Relaxed surfaces of Ga5Sc3O12 (Cm)

Miller indices refer to the conventional cell with roughly a = 12.6 Å, b = 3.2 Å, c = 11.8 Å, beta = 102.7°. A slab's termination, or an adsorbate's site, needn't be the most stable one. Unless it was free, the lattice is the bulk crystal's, which may come from another functional.

A (100) slab (10 Ga, 24 O and 6 Sc atoms), relaxed in r2SCAN with the first 16 atoms held:
40
Lattice="3.1344 0 0 0 11.841 0 0 0 25.3856" pbc="T T F"
Ga 0 1.53 10.746
Ga 0 7.354 10.792
Sc 1.567 10.43 11.537
Ga 1.567 4.525 11.561
O 0 5.698 11.592
O 0 11.739 11.581
O 0 3.121 11.714
O 0 8.94 11.761
O 1.567 4.33 13.625
O 1.567 10.196 13.68
O 1.567 1.541 13.788
Sc 0 2.84 13.853
O 1.567 7.418 13.875
Sc 0 8.718 13.907
Ga 1.567 11.769 14.654
Ga 1.567 5.816 14.757
O 0 0.15 7.536
O 0 8.733 7.53
O 0 2.856 7.601
O 0 6.037 7.654
Sc 1.567 1.502 7.764
Sc 1.567 7.396 7.804
Ga 0 10.361 8.403
Ga 0 4.433 8.563
O 1.567 10.343 9.436
O 1.567 4.41 9.598
O 1.567 1.526 9.774
O 1.567 7.43 9.82
O 0 11.725 15.639
O 0 5.763 15.717
O 0 2.917 15.97
O 0 8.783 16.02
Ga 1.567 2.911 17.005
Ga 1.567 8.75 17.042
Ga 0 5.812 17.609
Sc 0 11.742 17.659
O 1.567 7.058 17.838
O 1.567 1.268 17.857
O 1.567 4.574 17.859
O 1.567 10.39 17.908

A (010) slab (35 Ga, 84 O and 21 Sc atoms), relaxed in r2SCAN:
140
Lattice="11.841 0 0 2.8033 12.3495 0 0 0 24.3033" pbc="T T F"
O 11.622 1.957 7.342
O 2.946 2.31 7.325
O 5.82 10.004 7.334
O 2.968 10.437 7.34
O 5.729 1.96 7.353
O 8.835 2.509 7.411
O 2.911 6.336 7.433
O 5.777 5.968 7.475
O 8.797 6.071 7.464
O 11.71 6.139 7.492
Sc 5.802 7.868 7.545
O 11.619 10.179 7.547
O 9.019 10.292 7.527
Sc 2.926 4.431 7.551
Sc 11.695 8.027 7.574
Ga 1.416 1.51 7.695
Ga 7.353 1.558 7.775
Ga 7.367 10.744 7.779
Ga 13.205 10.922 7.786
Ga 8.766 4.334 7.861
Sc 4.442 1.848 8.829
Sc 4.284 10.47 8.805
Sc 10.419 1.938 8.883
Ga 10.202 10.524 8.949
O 1.59 0.21 8.98
O 7.56 0.178 8.982
O 4.27 4.043 9.019
O 1.519 4.206 8.96
Ga 5.861 5.039 9.009
Ga 11.744 5.123 8.969
Ga 8.807 7.133 8.953
Ga 2.843 7.295 8.956
O 7.208 8.076 8.954
O 13.096 8.244 8.991
O 4.441 8.288 8.99
O 10.315 8.252 9.029
O 7.177 12.11 8.991
O 10.183 4.086 9.147
O 13.111 12.227 9.058
O 7.447 4.102 9.194
O 5.757 1.872 10.514
O 11.694 1.978 10.533
O 2.977 10.423 10.508
Ga 1.471 1.124 10.604
Ga 7.408 1.09 10.621
O 3.02 2.128 10.571
O 8.918 2.184 10.601
Sc 2.786 4.248 10.597
O 5.786 6.023 10.595
O 11.729 6.065 10.597
O 8.844 6.198 10.599
O 2.888 6.344 10.575
Sc 5.934 8.095 10.593
Sc 11.805 8.132 10.599
O 5.744 10.21 10.562
O 11.55 10.283 10.573
O 9 10.466 10.566
Ga 7.313 11.212 10.616
Ga 13.171 11.223 10.622
Ga 8.717 4.215 10.683
O 1.521 0.136 12.152
O 7.496 0.058 12.152
Sc 4.523 1.921 12.152
Sc 10.433 1.944 12.152
O 4.278 4.054 12.152
O 10.118 4.093 12.152
O 1.474 4.181 12.152
O 7.483 4.168 12.152
Ga 5.861 5.042 12.152
Ga 11.711 5.073 12.152
Ga 8.831 7.225 12.152
Ga 2.875 7.315 12.152
O 7.243 8.139 12.152
O 13.124 8.241 12.152
O 4.457 8.294 12.152
O 10.319 8.368 12.152
Sc 4.224 10.421 12.152
Ga 10.137 10.441 12.152
O 7.203 12.201 12.152
O 13.135 12.23 12.152
Ga 8.717 4.215 13.62
Ga 1.471 1.124 13.7
Ga 7.408 1.09 13.683
O 3.02 2.128 13.733
O 8.918 2.184 13.703
Sc 2.786 4.248 13.707
O 5.786 6.023 13.708
O 11.729 6.065 13.706
O 8.844 6.198 13.705
O 2.888 6.344 13.729
Sc 5.934 8.095 13.71
Sc 11.805 8.132 13.704
O 5.744 10.21 13.741
O 11.55 10.283 13.73
O 9 10.466 13.737
Ga 7.313 11.212 13.687
Ga 13.171 11.223 13.681
O 5.757 1.872 13.79
O 11.694 1.978 13.77
O 2.977 10.423 13.795
O 7.447 4.102 15.109
O 10.183 4.086 15.156
O 13.111 12.227 15.245
O 1.59 0.21 15.323
O 7.56 0.178 15.322
O 4.27 4.043 15.284
O 1.519 4.206 15.343
Ga 5.861 5.039 15.294
Ga 11.744 5.123 15.334
Ga 2.843 7.295 15.347
O 7.208 8.076 15.35
O 13.096 8.244 15.313
O 4.441 8.288 15.313
O 10.315 8.252 15.275
O 7.177 12.11 15.312
Sc 10.419 1.938 15.42
Ga 8.807 7.133 15.35
Ga 10.202 10.524 15.354
Sc 4.442 1.848 15.474
Sc 4.284 10.47 15.498
Ga 8.766 4.334 16.442
Ga 7.353 1.558 16.528
Ga 7.367 10.744 16.525
Ga 13.205 10.922 16.517
Ga 1.416 1.51 16.608
Sc 11.695 8.027 16.729
Sc 2.926 4.431 16.752
O 5.777 5.968 16.829
O 8.797 6.071 16.839
O 11.71 6.139 16.811
Sc 5.802 7.868 16.758
O 11.619 10.179 16.756
O 9.019 10.292 16.776
O 8.835 2.509 16.893
O 2.911 6.336 16.87
O 5.729 1.96 16.951
O 11.622 1.957 16.961
O 2.946 2.31 16.978
O 5.82 10.004 16.969
O 2.968 10.437 16.963

A (40-1) slab (20 Ga, 48 O and 12 Sc atoms), relaxed in r2SCAN with the first 40 atoms held:
80
Lattice="3.1344 0 0 1.5672 23.1202 0 0 0 29.656" pbc="T T F"
O 1.567 15.628 11.993
O 1.567 0.375 12.122
O 3.134 8.047 12.144
Sc 1.567 9.543 12.327
Ga 3.134 12.588 12.349
Sc 3.134 1.609 12.531
Ga 3.134 21.709 12.525
O 1.567 3.106 12.709
O 3.134 10.792 12.719
O 1.567 18.521 13.021
O 1.567 21.4 13.461
O 3.134 13.862 13.707
O 1.567 6.015 13.775
Ga 1.567 15.256 13.935
Ga 3.134 18.188 13.949
Ga 1.567 4.236 14.197
Sc 3.134 7.26 14.153
O 1.567 8.744 14.329
O 3.134 16.379 14.278
O 3.134 1.163 14.556
O 3.134 3.919 15.155
O 1.567 11.786 15.284
O 3.134 19.458 15.307
Ga 1.567 0.879 15.512
Sc 1.567 20.954 15.489
Ga 1.567 10 15.688
Sc 3.134 13.02 15.693
O 1.567 14.517 15.871
O 3.134 22.203 15.881
O 3.134 6.811 16.183
O 3.134 9.691 16.624
O 1.567 2.153 16.87
O 1.567 17.426 16.937
Ga 3.134 3.547 17.097
Ga 1.567 6.479 17.111
Sc 3.134 18.671 17.315
O 1.567 4.669 17.441
Ga 1.567 15.647 17.36
O 1.567 20.155 17.491
O 3.134 12.574 17.719
O 3.134 6.404 7.626
Sc 1.567 7.753 7.956
O 3.134 9.089 7.984
O 1.567 3.919 8.628
Ga 3.134 4.844 8.568
O 3.134 12.177 8.878
Ga 3.134 10.395 9.3
Sc 1.567 13.414 9.474
O 3.134 14.747 9.66
O 1.567 7.242 9.886
O 1.567 10.061 10.276
O 3.134 2.44 10.607
Ga 1.567 3.453 10.632
O 3.134 5.012 10.573
O 3.134 17.773 10.578
Ga 3.134 6.831 10.787
Ga 3.134 15.993 11.024
Sc 1.567 19.056 11.076
O 3.134 20.392 11.222
O 1.567 12.838 11.405
O 3.134 15.338 18.276
O 1.567 7.805 18.42
Sc 3.134 9.139 18.566
Ga 1.567 12.215 18.699
O 3.134 2.834 18.939
Ga 1.567 21.358 18.871
Sc 1.567 1.683 19
O 3.134 0.054 19.127
O 1.567 10.427 19.099
O 3.134 18.09 19.362
O 3.134 20.914 19.757
O 1.567 13.551 19.998
Ga 3.134 14.787 20.091
Ga 1.567 17.727 20.317
O 1.567 15.915 20.67
Ga 3.134 0.183 21.167
O 1.567 1.117 21.158
O 1.567 19.019 21.646
Sc 3.134 20.356 21.675
O 1.567 21.699 22.03

A (10-1) slab (15 Ga, 36 O and 9 Sc atoms), relaxed in r2SCAN with the first 20 atoms held:
60
Lattice="3.1344 0 0 0 15.3033 0 0 0 28.2185" pbc="T T F"
Ga 1.567 2.897 12.228
Ga 0 10.447 12.263
O 0 2.075 12.771
O 1.567 9.604 12.818
O 1.567 4.549 13.018
O 0 12.105 13.034
O 1.567 14.71 13.015
O 0 7.156 13.068
Sc 0 0.467 14.085
Sc 0 5.264 14.105
Ga 1.567 8.109 14.111
Sc 1.567 12.847 14.103
O 0 8.776 15.077
O 1.567 1.204 15.167
O 1.567 6.328 15.172
O 0 13.903 15.161
O 0 3.658 15.417
O 1.567 11.236 15.418
Ga 0 10.4 15.94
Ga 1.567 2.843 15.991
O 1.567 6.063 7.58
O 0 13.553 7.686
Ga 0 6.804 8.126
Ga 1.567 14.322 8.18
O 0 3.51 8.278
O 1.567 11.269 8.344
O 1.567 0.802 8.376
O 0 8.575 8.369
Sc 1.567 4.459 9.025
Ga 0 12.078 9.06
Sc 0 1.765 9.261
Sc 1.567 9.5 9.276
O 0 5.755 9.892
O 1.567 13.281 9.916
O 1.567 2.822 10.395
O 0 10.539 10.425
O 0 0.197 10.696
O 1.567 7.926 10.698
Ga 0 7.107 11.19
Ga 1.567 14.665 11.166
Ga 1.567 6.216 17.041
Ga 0 13.953 17.028
O 0 5.353 17.512
O 1.567 13.106 17.478
O 1.567 2.92 17.803
O 0 10.445 17.781
O 1.567 7.554 18.327
O 0 15.299 18.332
Ga 0 3.903 18.863
Sc 1.567 11.52 18.89
Sc 1.567 1.314 19.216
Sc 0 8.84 19.197
O 1.567 4.714 19.703
O 0 12.469 19.789
O 0 2.306 19.889
O 1.567 9.796 19.924
Ga 1.567 6.466 20.068
Ga 0 14.236 20.066
O 0 7.199 20.625
O 1.567 14.985 20.629
